Relaxed structures from a DFT study of a Mo vacancy near the interface of h-BN on monolayer MoS2

They can include metastable forms and reference structures, such as a clean host or a free molecule. Learned potentials proposed many of the starting structures, and made any amorphous part.

A periodic cell (B126Mo25N126S52, charge +4), relaxed in r2SCAN+rVV10:
329
Lattice="11.4384 0 0 0 19.8119 0 0 0 16.3476" pbc="T T T"
S 1.625 0.593 1.514
S 9.978 1.376 1.537
S 6.893 2.13 1.527
S 3.829 2.881 1.517
S 0.737 3.614 1.493
S 9.08 4.404 1.525
S 6.032 5.187 1.534
S 2.944 5.928 1.474
S 5.225 8.228 1.502
S 2.187 8.988 1.49
S 7.37 10.533 1.537
S 4.277 11.3 1.5
S 1.169 12.032 1.523
S 9.51 12.864 1.528
S 6.462 13.595 1.509
S 3.365 14.345 1.505
S 0.295 15.102 1.52
S 8.663 15.879 1.522
S 5.58 16.63 1.516
S 2.496 17.38 1.515
S 10.861 18.144 1.521
S 7.783 18.911 1.522
S 4.702 19.658 1.517
S 8.242 7.49 1.576
S 10.417 9.836 1.587
S 11.341 6.998 2.05
Mo 3.428 7.762 2.987
Mo 11.308 0.1 3.08
Mo 8.214 0.867 3.085
Mo 5.136 1.617 3.08
Mo 2.067 2.367 3.072
Mo 10.426 3.173 3.089
Mo 7.326 3.899 3.098
Mo 4.265 4.677 3.066
Mo 1.265 5.295 3.068
Mo 9.406 6.116 3.121
Mo 6.468 6.963 3.11
Mo 5.578 10.021 3.065
Mo 2.542 10.78 3.082
Mo 10.804 11.574 3.058
Mo 7.761 12.33 3.084
Mo 4.699 13.088 3.057
Mo 1.612 13.825 3.071
Mo 9.977 14.617 3.089
Mo 6.9 15.367 3.075
Mo 3.817 16.115 3.07
Mo 0.743 16.875 3.079
Mo 9.102 17.647 3.082
Mo 6.022 18.4 3.078
Mo 2.943 19.148 3.076
Mo 8.638 9.311 3.178
S 11.402 6.974 4.152
S 1.629 0.596 4.638
S 9.984 1.368 4.633
S 6.884 2.117 4.649
S 3.824 2.891 4.629
S 2.945 5.971 4.604
S 5.113 8.256 4.629
S 2.086 9.062 4.564
S 4.28 11.319 4.616
S 1.165 12.032 4.616
S 9.519 12.842 4.646
S 6.443 13.6 4.634
S 3.371 14.337 4.624
S 0.307 15.1 4.64
S 8.655 15.879 4.642
S 5.575 16.627 4.633
S 2.503 17.377 4.635
S 10.865 18.142 4.639
S 7.779 18.907 4.642
S 4.698 19.656 4.638
S 0.754 3.623 4.655
S 9.079 4.376 4.686
S 5.999 5.17 4.65
S 8.21 7.465 4.704
S 10.305 9.823 4.665
S 7.267 10.575 4.656
B 4.905 6.764 7.938
B 2.455 7.236 7.947
N 6.268 7.235 7.937
N 3.816 7.707 7.926
N 1.365 8.179 7.941
B 6.54 8.651 7.941
B 4.089 9.123 7.93
B 1.638 9.595 7.933
N 5.451 9.595 7.937
N 3 10.067 7.935
B 10.625 10.066 7.944
N 0.548 10.537 7.936
B 0.821 11.953 7.949
N 11.17 12.896 7.949
B 10.625 16.67 7.944
N 0.549 17.141 7.939
N 9.535 17.613 7.947
B 0.821 18.557 7.944
B 9.808 19.029 7.949
N 11.171 19.501 7.947
B 4.906 0.159 7.966
N 8.719 0.16 7.961
B 2.455 0.632 7.967
N 6.268 0.631 7.962
B 0.004 1.104 7.984
N 3.817 1.103 7.961
N 1.366 1.576 7.99
B 8.992 1.575 7.989
B 6.541 2.046 7.969
N 10.354 2.047 8.012
B 4.089 2.518 7.968
N 7.903 2.518 7.994
B 1.638 2.99 8.007
N 5.451 2.99 7.962
N 2.999 3.462 7.987
B 10.626 3.461 8.029
N 0.549 3.934 8.025
B 8.174 3.933 8.008
B 5.723 4.405 7.965
N 9.537 4.405 8.029
B 3.272 4.877 7.975
N 7.086 4.876 7.982
B 0.822 5.348 7.989
N 4.633 5.348 7.952
N 2.182 5.82 7.975
B 9.807 5.82 7.996
B 7.357 6.291 7.974
N 11.17 6.292 7.952
N 8.719 6.763 7.989
B 0.004 7.709 7.952
B 8.991 8.179 7.967
N 10.352 8.65 7.956
N 7.902 9.123 7.951
B 8.173 10.539 7.965
B 5.723 11.011 7.981
N 9.535 11.01 7.954
B 3.273 11.482 7.972
N 7.085 11.482 7.994
N 4.634 11.954 8.005
N 2.183 12.425 7.974
B 9.807 12.426 7.964
B 7.356 12.898 8.02
B 4.906 13.369 8.042
N 8.718 13.369 7.998
B 2.456 13.84 8.001
B 0.004 14.312 7.959
N 3.817 14.311 8.045
N 1.366 14.783 7.978
B 8.99 14.784 7.991
B 6.54 15.255 8.049
N 10.352 15.255 7.957
B 4.089 15.726 8.038
N 7.901 15.727 8.018
B 1.639 16.198 7.973
N 3 16.669 8.003
B 8.173 17.142 7.984
B 5.723 17.613 8.011
B 3.272 18.084 7.981
N 7.084 18.084 7.989
N 4.634 18.556 7.988
N 2.183 19.028 7.956
B 7.357 19.5 7.968
N 6.268 13.84 8.058
N 5.45 16.198 8.052
N 3.381 11.351 11.25
N 2.564 13.709 11.25
N 5.016 0.03 11.253
B 8.829 0.03 11.255
N 2.565 0.501 11.252
B 6.377 0.501 11.255
N 0.114 0.973 11.253
B 3.926 0.973 11.252
B 1.475 1.445 11.252
N 9.101 1.445 11.256
N 6.65 1.917 11.256
B 10.463 1.916 11.255
N 4.199 2.388 11.253
B 8.011 2.388 11.258
N 1.748 2.86 11.252
B 5.56 2.86 11.255
B 3.109 3.332 11.252
N 10.735 3.332 11.256
B 0.658 3.803 11.253
N 8.284 3.803 11.26
N 5.833 4.275 11.257
B 9.646 4.275 11.259
N 3.382 4.747 11.252
B 7.194 4.747 11.26
N 0.931 5.219 11.252
B 4.744 5.219 11.255
B 2.293 5.691 11.251
N 9.918 5.691 11.259
N 7.467 6.162 11.261
B 11.28 6.162 11.256
N 5.016 6.634 11.255
B 8.828 6.634 11.261
N 2.565 7.106 11.25
B 6.378 7.106 11.259
N 0.114 7.577 11.255
B 3.926 7.577 11.252
B 1.475 8.049 11.252
N 9.101 8.049 11.261
N 6.65 8.521 11.259
B 10.462 8.521 11.258
N 4.199 8.992 11.252
B 8.011 8.992 11.26
N 1.748 9.464 11.251
B 5.56 9.464 11.255
B 3.109 9.936 11.251
N 10.735 9.936 11.257
B 0.658 10.407 11.253
N 8.284 10.407 11.259
N 5.833 10.879 11.254
B 9.645 10.879 11.258
B 7.194 11.351 11.256
N 0.93 11.822 11.252
B 4.743 11.822 11.252
B 2.292 12.294 11.25
N 9.918 12.294 11.256
N 7.467 12.766 11.255
B 11.279 12.765 11.254
N 5.015 13.237 11.251
B 8.828 13.237 11.255
B 6.377 13.709 11.253
N 0.113 14.181 11.253
B 3.926 14.18 11.25
B 1.475 14.652 11.251
N 9.101 14.653 11.254
N 6.65 15.125 11.252
B 10.462 15.124 11.254
N 4.199 15.596 11.25
B 8.012 15.596 11.254
N 1.748 16.068 11.251
B 5.561 16.068 11.252
B 3.109 16.539 11.251
N 10.735 16.539 11.253
B 0.658 17.011 11.252
N 8.284 17.012 11.254
N 5.833 17.483 11.252
B 9.646 17.483 11.254
N 3.382 17.955 11.251
B 7.195 17.955 11.253
N 0.931 18.426 11.252
B 4.744 18.427 11.252
B 2.292 18.898 11.252
N 9.918 18.898 11.254
N 7.467 19.37 11.255
B 11.28 19.369 11.253
N 6.272 13.836 14.445
N 3.822 14.307 14.45
B 4.911 0.156 14.541
N 8.724 0.157 14.549
B 2.46 0.628 14.536
N 6.273 0.628 14.549
B 0.009 1.1 14.522
N 3.822 1.1 14.543
N 1.371 1.572 14.512
B 8.997 1.571 14.524
B 6.546 2.043 14.544
N 10.359 2.044 14.5
B 4.094 2.515 14.536
N 7.908 2.515 14.524
B 1.643 2.987 14.493
N 5.456 2.986 14.548
N 3.004 3.459 14.511
B 10.631 3.458 14.485
N 0.554 3.931 14.477
B 8.179 3.929 14.517
B 5.728 4.401 14.548
N 9.542 4.401 14.499
B 3.277 4.873 14.519
N 7.091 4.873 14.543
B 0.827 5.345 14.51
N 2.187 5.817 14.51
B 9.812 5.816 14.534
B 2.459 7.232 14.542
B 5.728 11.007 14.526
B 3.277 11.479 14.521
N 7.089 11.479 14.526
N 4.639 11.95 14.491
N 2.188 12.421 14.521
B 7.361 12.894 14.492
B 4.911 13.365 14.455
N 8.723 13.365 14.516
B 2.461 13.836 14.496
B 0.009 14.309 14.547
N 1.371 14.779 14.525
B 8.995 14.78 14.518
B 6.544 15.252 14.456
N 10.357 15.251 14.549
B 4.094 15.723 14.461
N 7.905 15.723 14.49
B 1.643 16.194 14.53
N 5.455 16.194 14.451
N 3.005 16.665 14.498
B 8.178 17.138 14.524
B 5.728 17.609 14.495
B 3.277 18.081 14.522
N 7.089 18.081 14.519
N 4.639 18.552 14.517
N 2.188 19.024 14.547
B 7.362 19.496 14.543
N 4.638 5.345 14.551
B 7.362 6.288 14.556
N 11.175 6.288 14.563
B 4.91 6.76 14.567
N 8.724 6.759 14.554
N 6.273 7.231 14.58
B 0.009 7.705 14.56
N 3.821 7.704 14.57
N 1.37 8.175 14.553
B 8.996 8.176 14.569
B 6.545 8.648 14.576
N 10.357 8.647 14.571
B 4.094 9.12 14.566
N 7.907 9.119 14.579
B 1.642 9.591 14.561
N 5.456 9.592 14.568
N 3.005 10.063 14.553
B 10.63 10.063 14.576
N 0.553 10.534 14.571
B 8.178 10.535 14.56
N 9.54 11.007 14.571
B 0.826 11.95 14.554
B 9.812 12.422 14.552
N 11.175 12.893 14.559
B 10.63 16.666 14.561
N 0.554 17.137 14.565
N 9.54 17.61 14.561
B 0.826 18.553 14.56
B 9.813 19.025 14.559
N 11.175 19.497 14.559

A periodic cell (B126Mo25N126S52, charge +4), relaxed in r2SCAN+rVV10:
329
Lattice="11.4384 0 0 0 19.8119 0 0 0 16.3476" pbc="T T T"
S 1.764 0.089 1.512
S 10.113 0.84 1.511
S 7.028 1.615 1.523
S 3.962 2.389 1.515
S 0.871 3.115 1.506
S 9.184 3.825 1.503
S 6.137 4.658 1.516
S 3.049 5.449 1.535
S 11.362 6.084 1.5
S 8.345 6.961 1.469
S 5.311 7.728 1.527
S 7.463 10.042 1.485
S 4.391 10.774 1.533
S 9.687 12.336 1.511
S 6.622 13.071 1.53
S 3.524 13.831 1.523
S 0.458 14.593 1.538
S 8.814 15.365 1.521
S 5.733 16.114 1.52
S 2.648 16.869 1.523
S 11.006 17.632 1.519
S 7.925 18.395 1.521
S 4.846 19.155 1.52
S 2.259 8.463 1.581
S 1.342 11.53 1.561
S 10.796 9.076 2.022
Mo 9.682 5.618 2.986
Mo 8.358 0.354 3.08
Mo 5.275 1.117 3.079
Mo 2.207 1.86 3.065
Mo 10.547 2.608 3.067
Mo 7.448 3.391 3.086
Mo 4.385 4.168 3.079
Mo 1.285 4.87 3.1
Mo 6.615 6.43 3.068
Mo 3.552 7.251 3.058
Mo 8.651 8.732 3.057
Mo 5.733 9.523 3.079
Mo 11.006 11.193 3.102
Mo 7.954 11.778 3.078
Mo 4.853 12.573 3.075
Mo 1.781 13.316 3.103
Mo 10.126 14.101 3.091
Mo 7.059 14.855 3.078
Mo 3.975 15.604 3.08
Mo 0.888 16.372 3.084
Mo 9.249 17.135 3.081
Mo 6.168 17.889 3.08
Mo 3.088 18.644 3.077
Mo 0.004 19.404 3.075
Mo 2.704 10.27 3.168
S 10.759 9.023 4.124
S 1.766 0.096 4.632
S 10.117 0.851 4.637
S 7.031 1.616 4.641
S 3.952 2.389 4.634
S 0.875 3.086 4.627
S 9.245 3.903 4.618
S 6.14 4.671 4.643
S 3.059 5.458 4.623
S 0.035 6.125 4.577
S 8.384 6.946 4.601
S 5.302 7.724 4.631
S 6.622 13.072 4.623
S 3.545 13.837 4.646
S 0.452 14.608 4.646
S 8.807 15.371 4.646
S 5.734 16.115 4.638
S 2.652 16.875 4.638
S 11.005 17.641 4.641
S 7.924 18.397 4.64
S 4.844 19.155 4.638
S 2.311 8.569 4.665
S 7.482 10.025 4.653
S 4.471 10.825 4.657
S 1.325 11.557 4.691
S 9.668 12.341 4.673
N 8.672 0.315 7.935
B 11.396 1.258 7.941
B 8.945 1.73 7.939
N 10.307 2.203 7.939
N 2.953 3.617 7.947
N 3.771 7.862 7.947
N 10.306 8.805 7.94
B 4.042 9.277 7.938
N 5.405 9.749 7.939
N 2.953 10.222 7.934
B 9.762 19.183 7.94
N 11.124 19.654 7.942
B 4.859 0.314 8.001
B 2.409 0.786 7.979
N 6.221 0.786 7.975
N 3.77 1.257 7.98
N 1.32 1.729 7.95
B 6.494 2.201 7.957
B 4.043 2.673 7.955
N 7.856 2.674 7.953
B 1.592 3.145 7.953
N 5.405 3.145 7.953
B 10.579 3.618 7.969
N 0.502 4.089 7.968
B 8.129 4.089 7.982
B 5.678 4.56 7.963
N 9.49 4.561 7.998
B 3.225 5.032 7.954
N 7.04 5.032 7.99
B 0.775 5.504 7.982
N 4.588 5.504 7.954
N 2.136 5.976 7.969
B 9.763 5.975 8.01
B 7.312 6.446 7.999
N 11.123 6.448 8.004
B 4.86 6.918 7.959
N 8.673 6.919 8.014
B 2.408 7.39 7.962
N 6.223 7.39 7.976
B 11.397 7.861 7.974
N 1.319 8.334 7.969
B 8.944 8.332 7.98
B 6.494 8.805 7.966
N 7.856 9.277 7.973
B 1.592 9.749 7.952
B 10.579 10.222 7.951
N 0.502 10.692 7.953
B 8.127 10.693 7.961
B 5.676 11.165 7.95
N 9.489 11.164 7.953
B 3.226 11.637 7.954
N 7.039 11.636 7.953
B 0.775 12.109 7.96
N 4.588 12.109 7.96
N 2.137 12.581 7.97
B 9.761 12.581 7.956
B 7.31 13.053 7.969
N 11.124 13.051 7.955
B 4.86 13.525 7.999
N 8.672 13.524 7.961
B 2.409 13.996 8.008
N 6.221 13.996 7.998
N 3.771 14.467 8.034
B 11.397 14.468 7.975
N 1.32 14.938 8.011
B 8.944 14.94 7.971
B 6.493 15.411 8.019
N 10.307 15.41 7.967
N 7.854 15.882 7.994
B 1.592 16.354 8.027
B 10.579 16.826 7.97
N 0.503 17.296 7.996
B 8.127 17.297 7.983
B 5.676 17.769 8.041
N 9.489 17.768 7.955
B 3.226 18.24 8.046
N 7.037 18.24 8.002
B 0.775 18.711 7.982
N 4.587 18.712 8.047
N 2.137 19.182 8.011
B 7.31 19.655 7.97
B 4.043 15.882 8.059
N 5.404 16.354 8.059
N 2.954 16.825 8.066
B 8.784 0.187 11.25
N 2.52 0.659 11.249
B 6.333 0.659 11.249
N 0.069 1.13 11.247
B 3.882 1.13 11.249
B 1.431 1.602 11.247
N 9.056 1.602 11.247
N 6.605 2.074 11.247
B 10.418 2.074 11.246
N 4.154 2.546 11.247
B 7.967 2.545 11.246
N 1.703 3.017 11.245
B 5.516 3.017 11.247
B 3.065 3.489 11.246
N 10.69 3.489 11.244
B 0.614 3.961 11.244
N 8.239 3.961 11.245
N 5.788 4.432 11.247
B 9.601 4.432 11.244
N 3.337 4.904 11.247
B 7.15 4.904 11.246
N 0.886 5.376 11.245
B 4.699 5.376 11.248
B 2.248 5.848 11.248
N 9.873 5.848 11.245
N 7.422 6.319 11.247
B 11.235 6.319 11.246
B 8.784 6.791 11.247
N 9.056 8.207 11.25
N 4.971 0.187 11.25
N 4.971 6.791 11.251
N 2.52 7.263 11.252
B 6.332 7.263 11.25
N 0.069 7.735 11.25
B 3.882 7.735 11.254
B 1.431 8.206 11.254
N 6.605 8.678 11.254
B 10.418 8.678 11.253
N 4.154 9.15 11.258
B 7.967 9.15 11.253
N 1.703 9.621 11.259
B 5.516 9.622 11.258
B 3.065 10.093 11.261
N 10.69 10.093 11.258
B 0.614 10.565 11.261
N 8.239 10.565 11.257
N 5.788 11.036 11.26
B 9.601 11.037 11.259
N 3.337 11.508 11.264
B 7.149 11.509 11.26
N 0.886 11.98 11.264
B 4.699 11.98 11.262
B 2.248 12.452 11.264
N 9.873 12.452 11.262
N 7.422 12.923 11.261
B 11.235 12.923 11.263
N 4.971 13.395 11.262
B 8.783 13.395 11.261
N 2.52 13.866 11.264
B 6.332 13.867 11.261
N 0.068 14.338 11.263
B 3.881 14.338 11.262
B 1.43 14.81 11.262
N 9.056 14.81 11.26
N 6.605 15.282 11.259
B 10.417 15.281 11.26
N 4.154 15.753 11.259
B 7.966 15.753 11.258
N 1.702 16.225 11.259
B 5.516 16.225 11.258
B 3.065 16.696 11.258
N 10.69 16.697 11.257
B 0.613 17.168 11.257
N 8.239 17.169 11.255
N 5.788 17.641 11.255
B 9.601 17.64 11.255
N 3.337 18.112 11.254
B 7.15 18.112 11.254
N 0.886 18.584 11.253
B 4.699 18.584 11.253
B 2.248 19.055 11.252
N 9.873 19.055 11.251
N 7.422 19.527 11.251
B 11.235 19.527 11.25
N 2.963 16.825 14.447
B 4.869 0.314 14.499
B 2.418 0.786 14.518
N 6.23 0.786 14.524
N 3.78 1.258 14.517
N 1.329 1.73 14.542
B 6.504 2.202 14.537
B 4.053 2.673 14.539
N 7.866 2.674 14.538
B 1.601 3.146 14.535
N 5.415 3.145 14.541
N 2.963 3.617 14.545
B 10.589 3.618 14.516
N 0.512 4.09 14.511
B 8.139 4.089 14.507
B 5.687 4.56 14.532
N 9.5 4.561 14.488
B 3.235 5.033 14.542
N 7.05 5.032 14.502
B 0.785 5.504 14.502
N 4.598 5.504 14.546
N 2.146 5.976 14.527
B 9.773 5.976 14.47
B 7.321 6.447 14.491
N 11.134 6.448 14.477
B 4.87 6.918 14.548
N 8.683 6.919 14.466
B 2.418 7.39 14.548
N 6.233 7.39 14.526
B 11.407 7.861 14.525
N 1.328 8.334 14.547
B 8.954 8.333 14.515
B 6.503 8.805 14.542
N 7.866 9.277 14.532
B 4.869 13.525 14.527
B 2.419 13.996 14.524
N 6.231 13.996 14.522
N 3.78 14.467 14.491
N 1.33 14.939 14.515
B 8.954 14.94 14.549
B 6.502 15.412 14.497
B 4.052 15.882 14.458
N 7.864 15.883 14.522
B 1.602 16.354 14.489
N 5.414 16.354 14.454
B 10.589 16.826 14.542
N 0.513 17.296 14.515
B 8.136 17.298 14.527
B 5.686 17.769 14.466
B 3.235 18.24 14.46
N 7.047 18.24 14.503
B 0.785 18.712 14.521
N 4.596 18.712 14.457
N 2.146 19.183 14.491
B 7.319 19.655 14.531
N 8.682 0.315 14.563
B 11.406 1.259 14.553
B 8.955 1.731 14.553
N 10.317 2.203 14.551
N 3.78 7.862 14.57
N 10.316 8.805 14.563
B 4.052 9.277 14.584
B 1.601 9.749 14.576
N 5.415 9.749 14.581
N 2.963 10.221 14.594
B 10.588 10.222 14.569
N 0.511 10.692 14.583
B 8.137 10.693 14.554
B 5.686 11.165 14.573
N 9.498 11.164 14.569
B 3.235 11.637 14.579
N 7.048 11.636 14.565
B 0.784 12.109 14.577
N 4.597 12.109 14.571
N 2.146 12.581 14.569
B 9.771 12.581 14.57
B 7.319 13.053 14.552
N 11.133 13.052 14.577
N 8.682 13.524 14.562
B 11.406 14.468 14.551
N 10.316 15.41 14.553
N 9.499 17.768 14.552
B 9.771 19.184 14.561
N 11.134 19.655 14.557

A periodic cell (B126Mo25N126S52, charge +1, net moment 1 μB), relaxed in r2SCAN+rVV10:
329
Lattice="11.4384 0 0 0 19.8119 0 0 0 16.3476" pbc="T T T"
S 5.28 0.208 1.522
S 2.208 0.96 1.521
S 10.566 1.719 1.518
S 7.486 2.493 1.52
S 4.414 3.257 1.516
S 1.332 3.981 1.514
S 9.697 4.771 1.526
S 6.622 5.549 1.518
S 3.531 6.302 1.507
S 0.475 7.031 1.531
S 5.773 8.584 1.514
S 2.681 9.32 1.523
S 10.958 10.167 1.544
S 7.909 10.895 1.535
S 4.838 11.636 1.519
S 1.734 12.364 1.538
S 10.088 13.196 1.535
S 7.022 13.94 1.521
S 3.941 14.685 1.523
S 0.875 15.443 1.525
S 9.227 16.222 1.523
S 6.15 16.977 1.523
S 3.077 17.732 1.523
S 0.002 18.489 1.524
S 8.357 19.257 1.522
S 8.863 7.847 1.551
Mo 0.447 0.456 3.079
Mo 8.805 1.222 3.079
Mo 5.726 1.988 3.078
Mo 2.66 2.737 3.076
Mo 11.011 3.492 3.077
Mo 7.926 4.271 3.077
Mo 4.853 5.04 3.071
Mo 1.758 5.767 3.058
Mo 10.175 6.537 3.092
Mo 7.08 7.317 3.083
Mo 3.998 8.091 3.054
Mo 9.252 9.66 3.11
Mo 6.153 10.369 3.077
Mo 3.089 11.092 3.079
Mo 11.377 11.89 3.09
Mo 8.331 12.68 3.087
Mo 5.265 13.424 3.077
Mo 2.185 14.16 3.082
Mo 10.547 14.964 3.085
Mo 7.467 15.712 3.081
Mo 4.391 16.463 3.08
Mo 1.32 17.221 3.082
Mo 9.675 17.992 3.081
Mo 6.597 18.753 3.08
Mo 3.523 19.508 3.08
S 5.28 0.211 4.636
S 2.208 0.964 4.636
S 10.567 1.721 4.638
S 7.485 2.494 4.635
S 4.413 3.263 4.634
S 1.334 3.999 4.63
S 9.694 4.761 4.634
S 6.614 5.543 4.636
S 3.52 6.313 4.614
S 0.474 7.057 4.59
S 8.848 7.837 4.642
S 5.744 8.584 4.632
S 2.612 9.318 4.556
S 7.883 10.905 4.643
S 4.835 11.636 4.631
S 1.737 12.364 4.631
S 10.085 13.202 4.641
S 7.015 13.943 4.642
S 3.944 14.684 4.637
S 0.876 15.445 4.641
S 9.225 16.225 4.641
S 6.149 16.978 4.638
S 3.078 17.733 4.638
S 0.003 18.491 4.637
S 8.357 19.259 4.638
S 10.899 10.207 4.696
N 2.859 3.309 7.931
B 3.132 4.724 7.92
B 0.68 5.196 7.942
N 4.495 5.196 7.921
N 2.042 5.668 7.911
N 11.029 6.139 7.943
B 4.766 6.612 7.931
B 2.315 7.084 7.929
N 6.128 7.083 7.94
N 3.677 7.556 7.931
B 11.303 7.556 7.944
N 1.226 8.027 7.948
B 8.852 8.027 7.949
N 10.213 8.499 7.947
N 7.762 8.97 7.947
N 8.578 13.215 7.944
B 8.851 14.631 7.936
N 10.214 15.102 7.935
N 7.761 15.574 7.933
B 10.486 16.518 7.948
B 4.767 0.008 7.969
N 8.58 0.008 8.029
B 2.315 0.48 7.96
N 6.129 0.479 8.002
N 3.677 0.951 7.954
B 11.302 0.952 8.011
N 1.225 1.423 7.978
B 6.401 1.894 8.017
N 10.213 1.895 8.045
B 3.95 2.365 7.955
B 1.497 2.837 7.962
N 5.312 2.837 7.978
B 10.485 3.309 8.019
N 0.407 3.781 7.971
B 8.034 3.78 8.028
B 5.584 4.252 7.966
N 9.395 4.252 8.018
N 6.945 4.724 7.99
B 9.668 5.667 7.976
B 7.217 6.139 7.964
N 8.579 6.611 7.958
B 6.4 8.499 7.955
B 3.949 8.971 7.97
B 1.498 9.442 7.983
N 5.311 9.443 7.976
N 2.86 9.914 7.996
B 10.486 9.914 7.967
N 0.41 10.385 7.998
B 8.034 10.386 7.963
B 5.582 10.858 8.003
N 9.396 10.857 7.964
B 3.132 11.33 8.034
N 6.944 11.329 7.98
B 0.682 11.8 8.013
N 4.493 11.801 8.036
N 2.043 12.272 8.045
B 9.669 12.272 7.963
B 7.216 12.745 7.974
N 11.031 12.743 7.98
B 4.765 13.216 8.027
B 2.315 13.687 8.033
N 6.127 13.687 7.99
N 3.676 14.159 8.032
B 11.303 14.158 7.974
N 1.226 14.63 7.999
B 6.399 15.102 7.965
B 3.949 15.573 7.993
B 1.498 16.045 7.976
N 5.31 16.045 7.967
N 2.86 16.517 7.972
N 0.409 16.989 7.954
B 8.035 16.99 7.951
B 5.583 17.461 7.961
N 9.396 17.462 7.955
B 3.132 17.932 7.957
N 6.945 17.934 7.965
B 0.681 18.405 7.967
N 4.494 18.404 7.954
N 2.042 18.876 7.953
B 9.668 18.877 7.997
B 7.218 19.348 8.003
N 11.03 19.349 7.995
B 8.852 1.423 8.051
N 7.762 2.366 8.051
N 3.95 2.366 11.25
N 1.5 2.838 11.249
B 5.312 2.838 11.25
B 2.861 3.31 11.249
B 0.41 3.782 11.249
N 5.585 4.253 11.249
N 3.134 4.725 11.248
N 0.683 5.197 11.249
B 4.495 5.197 11.249
B 2.044 5.669 11.249
N 4.768 6.612 11.249
N 2.317 7.084 11.25
B 3.678 7.555 11.25
N 4.767 0.008 11.252
B 8.58 0.008 11.253
N 2.317 0.48 11.251
B 6.129 0.48 11.252
B 3.678 0.951 11.251
N 11.304 0.951 11.252
B 1.227 1.423 11.251
N 8.853 1.423 11.252
N 6.401 1.895 11.251
B 10.214 1.895 11.251
B 7.763 2.366 11.251
N 10.487 3.31 11.25
N 8.036 3.782 11.251
B 9.398 4.253 11.251
B 6.947 4.725 11.251
N 9.67 5.669 11.252
N 7.219 6.14 11.252
B 11.032 6.14 11.251
B 8.581 6.612 11.253
B 6.13 7.083 11.251
N 11.304 7.556 11.253
B 1.227 8.027 11.252
N 8.853 8.027 11.255
N 6.402 8.499 11.253
B 10.215 8.499 11.255
N 3.951 8.97 11.251
B 7.764 8.97 11.255
N 1.499 9.442 11.254
B 5.313 9.442 11.253
B 2.861 9.914 11.253
N 10.487 9.914 11.258
B 0.41 10.386 11.256
N 8.036 10.386 11.258
N 5.585 10.857 11.255
B 9.398 10.857 11.258
N 3.134 11.329 11.254
B 6.946 11.329 11.257
N 0.682 11.801 11.257
B 4.495 11.801 11.255
B 2.044 12.273 11.256
N 9.67 12.272 11.259
N 7.219 12.744 11.258
B 11.031 12.744 11.259
N 4.768 13.216 11.256
B 8.581 13.216 11.259
N 2.317 13.688 11.256
B 6.129 13.688 11.257
B 3.678 14.159 11.256
N 11.304 14.159 11.258
B 1.227 14.631 11.257
N 8.853 14.631 11.258
N 6.402 15.103 11.257
B 10.214 15.103 11.258
N 3.951 15.575 11.255
B 7.763 15.575 11.257
N 1.499 16.046 11.256
B 5.312 16.046 11.255
B 2.861 16.518 11.255
N 10.487 16.518 11.256
B 0.41 16.989 11.255
N 8.036 16.989 11.256
N 5.585 17.461 11.255
B 9.398 17.461 11.255
N 3.134 17.933 11.254
B 6.946 17.933 11.254
N 0.683 18.404 11.254
B 4.495 18.405 11.253
B 2.044 18.876 11.253
N 9.67 18.876 11.254
N 7.219 19.348 11.253
B 11.032 19.348 11.253
B 4.77 0.008 14.535
N 8.582 0.009 14.478
B 2.317 0.48 14.543
N 6.131 0.48 14.503
N 3.68 0.951 14.548
B 11.304 0.952 14.493
N 1.227 1.423 14.523
B 8.854 1.423 14.453
B 6.404 1.894 14.486
N 10.215 1.895 14.458
B 3.952 2.366 14.543
N 7.765 2.366 14.452
B 1.5 2.838 14.535
N 5.314 2.837 14.52
B 10.487 3.309 14.482
N 0.41 3.781 14.525
B 8.037 3.78 14.475
B 5.586 4.252 14.531
N 9.398 4.253 14.485
N 6.948 4.724 14.512
B 9.67 5.667 14.529
B 7.22 6.139 14.54
B 3.952 8.971 14.526
B 1.5 9.443 14.521
N 5.313 9.443 14.527
N 2.862 9.915 14.5
N 0.412 10.386 14.52
B 5.585 10.858 14.507
B 3.134 11.33 14.47
N 6.946 11.33 14.539
B 0.684 11.8 14.504
N 4.496 11.801 14.471
N 2.045 12.272 14.467
B 7.219 12.745 14.545
N 11.034 12.743 14.54
B 4.768 13.216 14.483
B 2.317 13.687 14.479
N 6.129 13.688 14.525
N 3.679 14.159 14.479
B 11.306 14.159 14.543
N 1.228 14.63 14.515
B 6.402 15.103 14.548
B 3.951 15.574 14.517
B 1.501 16.046 14.535
N 5.313 16.046 14.543
N 2.862 16.517 14.537
B 5.586 17.461 14.548
N 6.948 17.934 14.544
B 0.683 18.405 14.541
B 9.671 18.878 14.512
B 7.221 19.349 14.504
N 11.032 19.349 14.512
N 2.862 3.309 14.564
B 3.135 4.724 14.572
B 0.683 5.196 14.554
N 4.497 5.196 14.572
N 2.045 5.668 14.581
N 11.032 6.139 14.557
B 4.769 6.612 14.563
N 8.581 6.611 14.552
B 2.317 7.084 14.564
N 6.13 7.083 14.561
N 3.68 7.556 14.561
B 11.305 7.556 14.56
N 1.229 8.028 14.552
B 8.854 8.027 14.565
B 6.402 8.499 14.551
N 10.216 8.499 14.568
N 7.764 8.971 14.569
B 10.489 9.914 14.554
B 8.037 10.386 14.558
N 9.399 10.857 14.564
B 9.671 12.272 14.561
N 8.581 13.216 14.577
B 8.854 14.631 14.581
N 10.216 15.102 14.581
N 7.764 15.575 14.582
B 10.488 16.518 14.565
N 0.411 16.99 14.557
B 8.037 16.991 14.561
N 9.399 17.463 14.557
B 3.135 17.933 14.551
N 4.497 18.405 14.553
N 2.045 18.877 14.553
